Relaxed structures: In0.1875Ga0.8125As0.625Sb0.375/Al0.5625Ga0.4375As0.375Sb0.625 on InP(001)

Each layer is strained to the substrate's lattice, and an alloy is one quasirandom cell.

A superlattice of the two layers (Al15As24Ga28In5Sb24), relaxed in r2SCAN:
96
Lattice="8.3226 0 0 0 8.3226 0 0 0 35.8482" pbc="T T T"
Ga 4.133 4.188 0.812
Ga 0.007 4.164 0.924
In 4.172 8.291 0.884
In 8.299 0.004 0.986
As 2.121 4.172 2.259
As 6.182 4.173 2.263
As 2.11 8.304 2.462
As 6.198 8.305 2.519
Ga 2.175 2.125 3.674
Ga 6.117 2.138 3.734
Ga 2.106 6.188 3.731
Ga 6.198 6.176 3.787
Sb 0.016 2.177 5.131
As 0.026 6.129 5.07
As 4.111 2.099 5.179
As 4.118 6.22 5.177
Ga 4.071 4.166 6.556
Ga 0.105 4.278 6.649
Ga 4.081 8.316 6.562
In 0.09 8.196 6.656
As 2.119 4.199 8.056
Sb 6.221 4.206 8.057
As 2.211 8.29 8.175
Sb 6.127 8.287 8.197
Ga 2.111 2.127 9.445
Ga 6.239 2.137 9.615
Ga 2.194 6.194 9.554
Ga 6.107 6.187 9.733
Sb 0.052 2.165 11.082
Sb 4.129 2.191 11.107
As 4.107 6.124 11.114
Sb 0.028 6.174 11.085
In 4.131 8.222 12.648
Ga 4.136 4.261 12.7
In 0.021 0.007 12.788
Ga 0.013 4.175 12.758
As 2.1 4.202 14.129
As 6.211 4.2 14.117
As 6.191 8.304 14.248
As 2.127 8.302 14.298
Ga 2.181 2.13 15.508
Ga 6.131 2.107 15.511
Ga 2.089 6.21 15.604
Ga 6.228 6.236 15.597
Sb 0.005 2.096 16.961
As 4.146 2.096 16.976
As 4.151 6.232 16.981
As 0.006 6.254 16.972
Ga 4.155 4.169 18.341
Al 0 4.283 18.411
Al 0.088 8.227 18.448
Al 4.079 8.317 18.352
Sb 6.21 4.175 19.949
As 2.114 8.294 19.862
Sb 6.214 8.31 19.918
Sb 2.109 4.177 19.954
Al 2.099 1.932 21.364
Ga 2.129 6.363 21.412
Al 6.226 2.073 21.512
Al 6.204 6.251 21.535
Sb 0.049 2.035 23.003
Sb 0.05 6.284 23
Sb 4.113 2.044 23.071
Sb 4.118 6.277 23.111
Ga 0.116 4.161 24.513
Ga 4.036 4.151 24.626
Ga 4.154 0.009 24.718
Al 0.013 8.321 24.654
As 2.05 0.002 26.048
As 6.283 0.001 26.042
As 2.028 4.157 26.049
Sb 6.282 4.158 26.033
Ga 2.004 2.072 27.422
Ga 2.006 6.249 27.418
Al 6.356 1.96 27.514
Al 6.356 6.36 27.509
As 0.048 2.028 28.928
As 0.047 6.289 28.927
Sb 4.136 6.289 28.948
Sb 4.132 2.033 28.953
Al 0.018 4.158 30.211
Ga 4.151 4.164 30.434
Al 0.114 8.321 30.389
Al 4.011 8.319 30.612
Sb 2.022 4.152 31.913
Sb 6.305 4.152 31.877
Sb 6.286 0.005 31.956
As 1.999 8.312 32.017
Al 2.037 2.002 33.456
Al 6.268 2.111 33.523
Al 6.282 6.207 33.495
Ga 2.021 6.285 33.451
Sb 4.136 2.136 35.036
Sb 4.138 6.181 34.98
Sb 0.008 2.147 35.12
Sb 0.003 6.183 35.117
